Relaxed structures from a DFT study of these cases:
- an O vacancy with added H near the interface of amorphous HfO2 on amorphous In3GaZn2O8
- an O vacancy near the interface of amorphous HfO2 on amorphous In3GaZn2O8

They can include metastable forms and reference structures, such as a clean host or a free molecule. Learned potentials proposed many of the starting structures, and made any amorphous part.

A periodic cell (Ga10HHf40In30O159Zn20, charge +3), relaxed in r2SCAN:
260
Lattice="11 0 0 0 11 0 0 0 26.6804" pbc="T T T"
O 4.33 5.731 0.346
In 1.721 9.255 0.28
O 5.072 -0.001 0.526
O 3.463 8.251 0.744
Ga 0.834 4.081 0.753
In 9.624 1.829 0.95
O 10.51 5.393 0.915
Zn 5.046 1.877 1.057
O 0.401 7.781 1.144
O 6.968 5.296 1.435
Zn 6.902 7.393 1.439
O 7.429 9.632 1.484
O 8.852 7.33 1.617
In 9.619 9.387 1.799
O 0.558 2.616 1.915
O 0.703 10.204 1.926
In 1.859 0.953 2.01
O 1.923 5.023 2.034
In 4.848 9.492 1.966
In 3.643 6.488 2.127
Zn 7.212 0.414 2.22
In 8.858 5.248 2.308
O 3.543 2.172 2.38
Ga 0.719 6.445 2.416
O 9.23 0.403 2.479
O 6.361 2.249 2.528
Zn 5.892 4.106 2.457
O 9.105 3.19 2.739
O 5.374 7.595 2.78
O 3.134 10.415 2.957
Zn 2.995 3.771 3.322
O 2.104 7.309 3.329
O 4.566 4.996 3.497
O 5.806 10.688 3.528
Zn 4.309 0.9 3.746
O 10.505 5.852 3.674
In 1.559 9.234 3.718
Zn 7.735 2.388 3.926
In 10.949 3.424 3.938
O 10.278 9.073 3.901
O 0.687 1.296 4.217
O 7.873 5.61 4.217
In 9.973 0.122 4.499
In 5.77 6.549 4.646
In 9.238 7.355 4.637
O 8.025 0.66 4.929
O 1.832 3.797 4.878
O 7.28 8.046 4.947
In 6.659 9.919 5.29
O 3.55 1.442 5.393
O 7.017 3.059 5.631
O 9.742 3.608 5.624
O 3.861 6.865 5.735
Ga 8.046 4.62 5.808
O 1.875 9.204 5.789
In 1.563 1.439 6.135
In 2.617 5.222 6.198
O 6.27 5.44 6.342
O 4.748 9.731 6.321
O 10.734 0.092 6.503
O 9.884 7.962 6.527
Ga 3.405 8.45 6.504
Ga 4.265 0.466 6.768
Zn 5.448 3.549 6.786
In 7.633 1.419 6.894
Zn 0.304 9.204 6.913
O 7.474 10.347 7.191
O 5.579 1.556 7.414
O 8.759 5.327 7.41
O 0.944 5.524 7.354
O 3.792 4.159 7.505
In 10.499 3.972 7.616
O 2.739 0.483 7.785
O 0.825 2.321 7.928
Ga 9.079 7.082 7.867
O 9.044 2.285 8.096
Zn 6.431 5.983 8.139
O 2.969 8.148 8.333
In 10.333 0.559 8.525
O 7.483 7.56 8.724
O 6.354 4.045 8.791
Zn 1.25 6.537 8.922
O 0.548 9.72 8.853
In 7.023 9.724 9.076
O 10.309 6.996 9.246
Zn 2.148 2.063 9.322
In 2.653 10.048 9.306
Zn 5.402 1.263 9.387
In 4.379 4.401 9.543
O 4.883 10.345 9.611
O 7.264 1.074 9.737
In 7.994 3.263 9.741
O 9.085 9.955 9.721
O 10.019 4.211 9.776
O 4.017 2.416 9.921
O 5.304 6.378 9.876
O 2.641 5.53 10.054
Ga 10.543 8.746 10.228
In 3.563 7.414 10.267
O 10.411 1.129 10.506
O 2.325 0.481 10.734
O 1.286 7.713 10.665
Ga 9.777 5.875 10.751
In 7.054 7.107 10.905
O 1.67 2.966 11.137
O 6.607 9.101 11.146
O 7.97 5.239 11.152
In 8.529 0.452 11.263
O 9.17 7.621 11.357
In 10.621 2.953 11.511
O 3.512 8.997 11.595
Ga 5.078 10.083 11.58
Zn 0.787 0.337 11.845
O 8.448 2.642 11.78
In 3.576 1.925 11.946
In 1.974 4.833 11.947
O 10.96 9.586 12.03
O 4.114 4.076 12.124
O 5.439 0.87 12.237
O 10.794 5.136 12.172
In 1.594 8.274 12.673
Zn 8.324 4.246 12.788
O 5.899 6.539 12.857
O 10.852 1.5 13.121
In 9.319 8.737 13.131
O 8.164 10.626 13.098
O 2.853 6.469 13.154
Ga 4.425 5.427 13.26
H 6.713 6.323 13.356
O 2.628 0.998 13.573
O 5.184 9.867 13.645
O 10.926 7.398 13.781
O 1.3 3.959 13.891
O 7.848 7.73 14.13
Zn 6.041 8.253 14.14
Hf 6.364 0.46 14.212
O 9.006 4.715 14.425
Hf 10.998 5.529 14.404
Zn 3.369 10.377 14.369
O 2.301 8.725 14.636
Zn 9.77 0.759 14.651
Hf 1.201 2.069 14.671
O 5.264 2.059 15.053
O 4.41 5.289 15.065
O 0.464 0.001 15.394
O 8.057 0.572 15.393
Hf 3.144 7.099 15.515
O 10.434 2.57 15.554
Zn 8.316 6.728 15.66
O 4.952 7.999 15.704
O 1.519 5.909 15.831
Hf 5.705 3.925 15.952
O 5.803 10.79 16.118
O 2.477 2.401 16.221
O 10.028 5.939 16.235
O 3.08 10.717 16.298
O 7.433 2.875 16.408
O 6.906 5.487 16.386
Hf 9.211 3.89 16.477
Hf 1.29 9.792 16.728
Hf 4.297 1.193 16.865
O 7.643 7.978 17.075
Hf 7.788 0.978 17.341
O 2.495 7.887 17.297
Hf 5.819 8.994 17.267
O 4.588 3.476 17.42
O 10.789 8.3 17.373
O 0.139 4.138 17.598
Hf 0.638 6.408 17.681
O 9.477 10.73 17.67
Hf 2.01 3.339 17.929
O 9.25 2.157 18.193
O 8.635 4.732 18.22
O 5.927 1.322 18.288
Hf 7.069 6.075 18.385
Hf 9.046 8.849 18.366
O 5.303 7.438 18.451
O 4.49 9.97 18.53
O 7.219 10.086 18.523
O 1.267 10.712 18.485
O 3.354 1.863 18.655
O 2.185 5.211 18.712
O 0.894 2.17 19.139
Hf 10.472 0.608 19.261
O 5.983 4.821 19.326
Hf 5.238 3.011 19.514
Hf 10.055 3.731 19.46
O 10.681 5.911 19.503
O 8.34 7.238 19.518
Hf 3.616 8.204 19.454
O 1.507 7.759 19.759
O 10.017 9.532 20.004
Hf 2.493 0.716 20.131
Hf 5.902 10.751 20.076
O 6.839 2.439 20.515
O 4.513 1.084 20.742
O 9.808 1.99 20.696
O 8.691 4.539 20.722
Hf 1.534 5.816 20.665
O 3.636 6.599 20.67
O 2.708 9.757 20.761
O 5.067 9.079 20.918
O 0.62 0.222 21.02
O 0.475 4.032 21.045
O 4.278 3.719 21.159
Hf 9.289 6.374 21.178
Hf 0.697 9.105 21.226
O 7.338 10.673 21.401
O 2.285 1.962 21.741
O 0.105 7.008 21.884
Hf 7.507 3.498 22.02
Hf 0.295 2.171 22.115
O 8.026 7.629 22.118
Hf 4.4 5.524 22.258
O 6.411 5.209 22.399
O 2.258 5.663 22.548
Hf 3.899 9.158 22.641
Hf 4.144 2.178 22.691
Hf 8.201 9.543 22.698
O 1.961 8.586 22.84
O 10.217 9.414 22.808
O 4.187 0.059 23.131
O 8.857 5.369 23.087
O 6.194 2.374 23.257
O 8.916 2.618 23.282
O 4.806 7.388 23.285
O 4.029 4.071 23.639
O 0.591 0.692 23.736
O 0.45 3.274 23.828
Hf 7.258 6.593 23.829
Hf 1.351 6.883 23.855
O 7.267 8.653 24.289
O 8.615 10.929 24.277
O 3.217 1.857 24.584
Hf 9.731 4.213 24.562
Hf 7.517 1.709 24.698
Hf 10.508 10.257 24.713
O 6.13 0.194 24.931
O 10.927 5.92 24.913
O 3.748 9.207 24.871
O 5.748 5.8 25.011
O 2.801 6.309 25.064
Hf 4.124 0.13 25.284
Hf 1.176 1.899 25.287
O 0.587 8.509 25.256
O 8.047 3.512 25.499
O 8.404 6.261 25.511
Hf 3.858 4.309 25.614
Hf 4.481 7.381 25.618
Hf 7.275 9.888 26.092
O 10.846 0.565 26.221
O 10.599 3.122 26.201
O 9.288 9.146 26.229
O 5.307 3.137 26.333
O 2.167 3.514 26.302
Zn 6.758 4.684 26.308
Hf 10.031 7.118 26.366
O 2.383 0.312 26.521
O 6.031 8.29 26.581
O 7.91 0.964 26.668

A periodic cell (Ga10HHf40In30O159Zn20, charge +1), relaxed in r2SCAN:
260
Lattice="11 0 0 0 11 0 0 0 26.6804" pbc="T T T"
O 4.344 5.749 0.329
In 1.722 9.257 0.272
O 5.067 0.013 0.514
Ga 0.835 4.088 0.748
O 3.478 8.269 0.721
O 10.5 5.394 0.904
In 9.625 1.838 0.96
Zn 5.064 1.88 1.091
O 0.407 7.785 1.125
O 7.003 5.303 1.427
Zn 6.9 7.391 1.426
O 7.41 9.665 1.48
O 8.85 7.347 1.57
In 9.606 9.394 1.796
O 0.579 2.615 1.915
O 0.691 10.219 1.902
In 1.876 0.96 1.991
O 1.94 5.062 1.978
In 4.859 9.515 1.966
In 3.656 6.513 2.114
Zn 7.212 0.418 2.297
In 8.883 5.268 2.341
O 3.567 2.164 2.424
Ga 0.732 6.461 2.412
O 9.225 0.41 2.483
O 6.431 2.28 2.502
Zn 5.928 4.124 2.466
O 9.142 3.202 2.766
O 5.384 7.616 2.758
O 3.12 10.414 2.932
Zn 3.024 3.807 3.294
O 2.113 7.35 3.297
O 4.598 5.028 3.468
O 5.773 10.716 3.55
O 10.501 5.929 3.665
In 1.525 9.258 3.706
Zn 4.228 0.861 3.841
O 10.253 9.091 3.889
Zn 7.747 2.441 3.966
In 10.988 3.383 3.992
O 7.885 5.628 4.238
O 0.681 1.275 4.267
In 9.934 0.129 4.519
In 5.761 6.59 4.664
In 9.23 7.38 4.673
O 1.845 3.965 4.779
O 7.994 0.696 4.947
O 7.275 8.104 4.884
In 6.63 9.953 5.333
O 3.476 1.347 5.493
O 9.784 3.656 5.649
O 7.042 3.105 5.671
O 3.823 6.924 5.669
O 1.837 9.333 5.762
Ga 8.083 4.657 5.856
In 1.521 1.138 6.239
In 2.586 5.283 6.208
O 4.736 9.716 6.341
O 6.309 5.518 6.362
O 10.633 0.045 6.527
Ga 3.341 8.48 6.518
O 9.903 7.927 6.556
Zn 5.487 3.599 6.843
Ga 4.244 0.42 6.903
In 7.621 1.448 6.958
Zn 0.303 9.181 6.981
O 7.452 10.373 7.221
O 5.555 1.582 7.411
O 3.809 4.232 7.47
O 8.807 5.307 7.46
O 1.014 5.516 7.503
In 10.566 3.971 7.68
O 2.726 0.299 7.914
O 0.836 2.244 7.937
Ga 9.15 7.043 7.94
O 9.06 2.335 8.102
Zn 6.37 6.065 8.168
O 2.815 8.091 8.247
In 10.293 0.594 8.577
O 6.329 4.088 8.796
O 7.54 7.56 8.75
O 0.467 9.777 8.864
Zn 1.474 6.717 8.992
In 7.016 9.669 9.096
O 10.403 7.011 9.294
Zn 5.4 1.319 9.408
Zn 2.129 1.925 9.354
In 4.304 4.469 9.501
In 2.615 9.771 9.521
O 4.972 10.383 9.605
O 7.26 1.259 9.745
In 8.001 3.372 9.787
O 10.035 4.231 9.825
O 5.274 6.431 9.82
O 9.026 10.046 9.758
O 3.972 2.457 9.888
Ga 10.489 8.798 10.246
O 2.671 5.633 10.272
O 10.393 1.234 10.541
O 2.31 0.436 10.747
O 1.319 8.027 10.679
Ga 9.807 5.897 10.797
In 7.024 7.059 10.975
O 1.651 2.947 11.231
O 8.007 5.255 11.188
In 3.804 7.147 11.176
O 6.639 9.076 11.182
In 8.497 0.59 11.268
O 9.173 7.656 11.343
In 10.583 3.056 11.633
O 3.539 9.121 11.606
Ga 5.137 10.107 11.553
Zn 0.737 0.401 11.823
In 3.564 1.9 11.922
O 8.457 2.72 11.865
In 2.101 4.762 12.14
O 10.8 9.701 12.081
O 4.126 4.014 12.199
O 10.905 5.236 12.19
O 5.433 0.855 12.255
O 5.421 6.668 12.556
In 1.337 8.35 12.747
Zn 7.824 4.205 12.985
Ga 5.457 4.859 13.128
In 9.14 8.796 13.104
O 8.072 10.697 13.057
O 10.836 1.519 13.173
O 2.556 6.609 13.212
O 2.645 1 13.592
O 5.203 9.799 13.687
O 10.725 7.497 13.877
O 1.299 3.927 13.993
Zn 5.869 7.982 13.954
O 7.733 7.733 14.101
Hf 6.372 0.362 14.2
Hf 10.976 5.578 14.345
Zn 3.396 10.373 14.33
O 9.158 4.583 14.38
Zn 9.767 0.738 14.673
Hf 1.209 1.999 14.7
O 2.214 8.814 14.66
H 3.462 4.503 14.776
O 4.227 5.093 14.926
O 5.265 1.96 15.049
Hf 3.071 7.09 15.323
O 8.08 0.41 15.42
O 0.476 10.969 15.393
Zn 8.303 6.714 15.565
O 10.46 2.434 15.672
O 4.905 7.856 15.66
Hf 5.866 3.824 15.838
O 1.513 5.89 15.819
O 2.523 2.454 16.214
O 10.015 5.945 16.227
O 5.812 10.746 16.155
O 7.522 2.795 16.336
O 6.886 5.466 16.32
O 3.089 10.749 16.288
Hf 9.291 3.871 16.411
Hf 1.332 9.759 16.695
Hf 4.345 1.193 16.846
O 7.639 7.923 17.05
O 2.46 7.865 17.226
Hf 5.81 8.914 17.18
Hf 7.812 0.898 17.337
O 4.759 3.405 17.347
O 10.784 8.289 17.37
O 0.125 4.12 17.595
Hf 0.652 6.426 17.644
O 9.493 10.682 17.68
Hf 1.988 3.322 17.924
O 8.607 4.66 18.172
O 5.96 1.27 18.31
O 9.234 2.084 18.253
Hf 7.07 6.027 18.336
Hf 9.037 8.802 18.347
O 5.299 7.395 18.42
O 4.498 9.907 18.497
O 7.22 10.016 18.49
O 1.285 10.685 18.485
O 3.376 1.898 18.652
O 2.192 5.183 18.7
O 0.89 2.136 19.127
Hf 10.477 0.569 19.259
O 5.976 4.825 19.338
Hf 10.03 3.693 19.437
Hf 3.626 8.169 19.41
Hf 5.265 2.997 19.478
O 10.679 5.896 19.481
O 8.324 7.189 19.491
O 1.514 7.735 19.729
O 10.013 9.48 20.004
Hf 5.899 10.696 20.023
Hf 2.503 0.695 20.093
O 6.852 2.453 20.514
Hf 1.53 5.794 20.637
O 3.632 6.569 20.65
O 4.527 1.045 20.714
O 9.824 1.962 20.714
O 8.693 4.525 20.703
O 2.722 9.734 20.739
O 5.07 9.032 20.894
O 0.636 0.195 21.013
O 0.478 4.012 21.02
O 4.296 3.694 21.146
Hf 9.297 6.36 21.142
Hf 0.709 9.084 21.199
O 7.34 10.643 21.355
O 2.301 1.943 21.711
O 0.111 6.994 21.866
Hf 7.508 3.503 22.017
Hf 0.316 2.16 22.097
O 8.043 7.622 22.095
Hf 4.399 5.503 22.23
O 6.413 5.212 22.389
O 2.256 5.644 22.53
Hf 3.907 9.146 22.61
Hf 4.157 2.159 22.664
Hf 8.216 9.538 22.666
O 1.971 8.571 22.821
O 10.232 9.406 22.796
O 4.203 0.046 23.112
O 8.86 5.357 23.064
O 6.197 2.369 23.249
O 8.915 2.618 23.281
O 4.804 7.376 23.267
O 4.035 4.059 23.629
O 0.603 0.687 23.724
O 0.447 3.268 23.816
Hf 7.265 6.596 23.807
Hf 1.356 6.872 23.833
O 8.622 10.929 24.244
O 7.275 8.658 24.259
O 3.216 1.843 24.559
Hf 9.729 4.218 24.554
Hf 7.532 1.708 24.684
Hf 10.512 10.256 24.697
O 6.137 0.197 24.922
O 10.937 5.916 24.903
O 3.754 9.208 24.852
O 5.761 5.801 25
O 2.81 6.308 25.046
O 0.591 8.51 25.24
Hf 4.13 0.129 25.27
Hf 1.176 1.899 25.276
O 8.042 3.52 25.485
O 8.418 6.262 25.477
Hf 3.861 4.317 25.604
Hf 4.492 7.387 25.6
Hf 7.283 9.9 26.083
O 10.847 0.57 26.204
O 10.6 3.124 26.198
O 9.289 9.157 26.215
O 2.17 3.513 26.288
Zn 6.755 4.684 26.309
O 5.293 3.146 26.352
Hf 10.033 7.12 26.358
O 2.386 0.317 26.509
O 7.939 0.967 26.634
O 6.051 8.291 26.553

A periodic cell (Ga10HHf40In30O159Zn20, charge +1), relaxed in r2SCAN:
260
Lattice="11 0 0 0 11 0 0 0 26.6804" pbc="T T T"
O 4.344 5.748 0.331
In 1.724 9.253 0.268
O 5.068 0.011 0.512
Ga 0.839 4.088 0.746
O 3.48 8.268 0.725
O 10.505 5.394 0.903
In 9.628 1.837 0.957
Zn 5.069 1.878 1.085
O 0.407 7.787 1.125
O 7.008 5.303 1.427
Zn 6.904 7.389 1.422
O 7.41 9.664 1.48
O 8.853 7.347 1.571
In 9.611 9.393 1.793
O 0.586 2.614 1.913
O 0.697 10.219 1.901
In 1.883 0.959 1.981
O 1.943 5.063 1.976
In 4.867 9.516 1.966
In 3.66 6.515 2.116
Zn 7.217 0.42 2.292
In 8.888 5.271 2.342
O 3.573 2.164 2.421
Ga 0.736 6.463 2.41
O 9.229 0.409 2.479
O 6.433 2.281 2.5
Zn 5.926 4.125 2.459
O 9.149 3.205 2.764
O 5.391 7.617 2.76
O 3.127 10.416 2.931
Zn 3.029 3.808 3.287
O 2.115 7.351 3.301
O 4.603 5.03 3.469
O 5.779 10.719 3.552
O 10.508 5.931 3.666
In 1.532 9.26 3.706
Zn 4.234 0.864 3.837
O 10.262 9.093 3.889
Zn 7.75 2.45 3.96
In 10.996 3.384 3.989
O 7.897 5.639 4.239
O 0.683 1.276 4.267
In 9.939 0.128 4.514
In 5.775 6.596 4.662
In 9.243 7.386 4.678
O 1.855 3.964 4.776
O 8.003 0.706 4.942
O 7.288 8.114 4.89
In 6.641 9.962 5.334
O 3.476 1.336 5.494
O 9.794 3.663 5.647
O 7.05 3.121 5.665
O 3.834 6.933 5.665
O 1.854 9.35 5.765
Ga 8.098 4.667 5.856
In 1.527 1.123 6.232
In 2.597 5.287 6.197
O 6.328 5.532 6.361
O 4.753 9.718 6.354
O 10.641 0.036 6.526
Ga 3.353 8.485 6.52
O 9.927 7.932 6.561
Ga 4.254 0.423 6.903
In 7.636 1.468 6.944
Zn 5.501 3.62 6.851
Zn 0.329 9.182 6.996
O 7.469 10.393 7.219
O 5.569 1.591 7.388
O 3.825 4.261 7.472
O 8.826 5.311 7.465
O 1.026 5.518 7.495
In 10.581 3.973 7.678
O 2.744 0.303 7.934
O 0.844 2.238 7.926
Ga 9.178 7.043 7.945
O 9.072 2.348 8.095
Zn 6.374 6.085 8.164
O 2.819 8.099 8.248
In 10.289 0.601 8.564
O 7.564 7.566 8.745
O 6.336 4.111 8.802
O 0.494 9.795 8.884
Zn 1.498 6.704 8.994
In 7.041 9.661 9.084
Zn 2.147 1.92 9.321
O 10.443 7.027 9.298
Zn 5.427 1.33 9.373
In 4.313 4.501 9.512
In 2.648 9.772 9.54
O 5.01 10.397 9.603
O 9.044 10.07 9.745
O 7.275 1.317 9.753
O 3.982 2.468 9.818
In 8.021 3.406 9.794
O 10.065 4.234 9.826
O 5.265 6.478 9.796
Ga 10.507 8.802 10.242
O 2.664 5.628 10.29
O 10.402 1.263 10.526
O 1.385 8.051 10.703
O 2.354 0.447 10.787
Ga 9.818 5.898 10.797
In 7.015 7.063 10.972
O 8.016 5.262 11.161
In 3.781 7.17 11.168
O 6.705 9.112 11.188
In 8.499 0.616 11.255
O 1.683 2.944 11.256
O 9.175 7.658 11.319
O 3.6 9.153 11.628
Ga 5.192 10.13 11.552
Zn 0.714 0.368 11.729
In 10.614 3.069 11.659
In 3.614 1.944 11.835
O 8.504 2.735 11.894
O 4.154 4.042 12.149
O 10.797 9.683 12.058
In 2.124 4.749 12.197
O 10.918 5.257 12.188
O 5.46 0.888 12.252
O 5.429 6.719 12.522
In 1.322 8.334 12.782
Zn 7.753 4.201 12.988
In 9.115 8.79 13.073
O 8.14 10.75 13.075
O 10.943 1.441 13.158
Ga 5.415 4.925 13.185
O 2.584 6.597 13.205
O 5.293 9.836 13.691
O 2.914 1.164 13.76
O 10.693 7.507 13.875
O 1.17 3.909 13.998
Zn 5.866 7.975 13.966
O 7.728 7.736 14.096
Hf 6.403 0.417 14.23
H 3.646 1.595 14.275
O 9.116 4.598 14.381
Hf 10.921 5.581 14.36
Zn 3.51 10.183 14.428
Zn 9.765 0.605 14.602
O 2.237 8.74 14.667
Hf 1.07 2.037 14.788
O 4.428 5.241 14.887
O 5.141 1.966 15.048
Hf 3.15 6.912 15.271
O 8.095 0.37 15.428
O 0.498 10.941 15.379
Zn 8.288 6.722 15.563
O 4.864 7.977 15.645
O 10.335 2.402 15.651
Hf 5.724 3.902 15.826
O 1.485 5.902 15.806
O 2.46 2.373 16.245
O 9.982 5.945 16.247
O 5.836 10.804 16.178
O 7.429 2.773 16.303
O 3.119 10.707 16.287
Hf 9.178 3.878 16.416
O 6.943 5.414 16.352
Hf 1.357 9.704 16.69
Hf 4.328 1.174 16.907
O 7.621 7.928 17.048
Hf 5.798 8.933 17.187
Hf 7.79 0.91 17.332
O 2.48 7.827 17.265
O 4.659 3.431 17.366
O 10.786 8.289 17.362
O 0.119 4.091 17.563
Hf 0.65 6.42 17.642
O 9.483 10.685 17.673
Hf 1.991 3.318 17.933
O 9.212 2.088 18.244
O 8.596 4.648 18.201
O 5.946 1.29 18.331
Hf 7.064 6.034 18.339
Hf 9.032 8.808 18.335
O 5.29 7.4 18.404
O 4.485 9.927 18.499
O 7.213 10.027 18.498
O 1.291 10.664 18.468
O 3.364 1.883 18.68
O 2.177 5.185 18.702
O 0.885 2.127 19.122
Hf 10.477 0.561 19.244
O 5.959 4.837 19.335
Hf 10.035 3.682 19.425
Hf 3.584 8.156 19.367
Hf 5.251 3.01 19.489
O 10.671 5.875 19.479
O 8.327 7.189 19.486
O 1.481 7.725 19.73
O 10.005 9.479 19.994
Hf 5.898 10.696 20.04
Hf 2.5 0.674 20.105
O 6.837 2.472 20.526
Hf 1.518 5.785 20.638
O 3.616 6.581 20.64
O 4.524 1.042 20.731
O 9.822 1.947 20.701
O 8.706 4.51 20.715
O 2.716 9.71 20.729
O 5.075 9.039 20.894
O 0.631 0.182 21.006
O 0.482 3.996 21.019
O 4.269 3.696 21.143
Hf 9.289 6.351 21.137
Hf 0.697 9.073 21.198
O 7.344 10.657 21.367
O 2.294 1.927 21.718
O 0.098 6.982 21.869
Hf 7.506 3.509 22.027
Hf 0.308 2.15 22.092
O 8.038 7.617 22.093
Hf 4.388 5.507 22.221
O 6.402 5.214 22.384
O 2.252 5.643 22.53
Hf 3.905 9.137 22.595
Hf 4.152 2.156 22.664
Hf 8.211 9.533 22.667
O 1.963 8.566 22.817
O 10.226 9.401 22.796
O 4.196 0.036 23.112
O 8.847 5.35 23.07
O 6.193 2.369 23.255
O 8.918 2.609 23.281
O 4.798 7.371 23.265
O 4.035 4.062 23.626
O 0.601 0.681 23.723
O 0.446 3.262 23.812
Hf 7.258 6.595 23.807
Hf 1.355 6.871 23.834
O 8.62 10.923 24.248
O 7.268 8.656 24.26
O 3.217 1.839 24.558
Hf 9.732 4.211 24.55
Hf 7.531 1.705 24.684
Hf 10.51 10.252 24.696
O 6.135 0.194 24.921
O 10.932 5.913 24.9
O 3.747 9.201 24.854
O 5.758 5.799 25.001
O 2.807 6.306 25.05
O 0.588 8.506 25.24
Hf 4.128 0.121 25.265
Hf 1.177 1.897 25.271
O 8.044 3.518 25.483
O 8.411 6.269 25.481
Hf 3.865 4.317 25.602
Hf 4.489 7.386 25.602
Hf 7.282 9.898 26.082
O 10.847 0.569 26.202
O 10.603 3.124 26.197
O 9.288 9.156 26.216
O 2.173 3.511 26.284
Zn 6.762 4.687 26.307
O 5.297 3.149 26.352
Hf 10.032 7.118 26.356
O 2.387 0.314 26.507
O 7.937 0.967 26.636
O 6.049 8.291 26.556
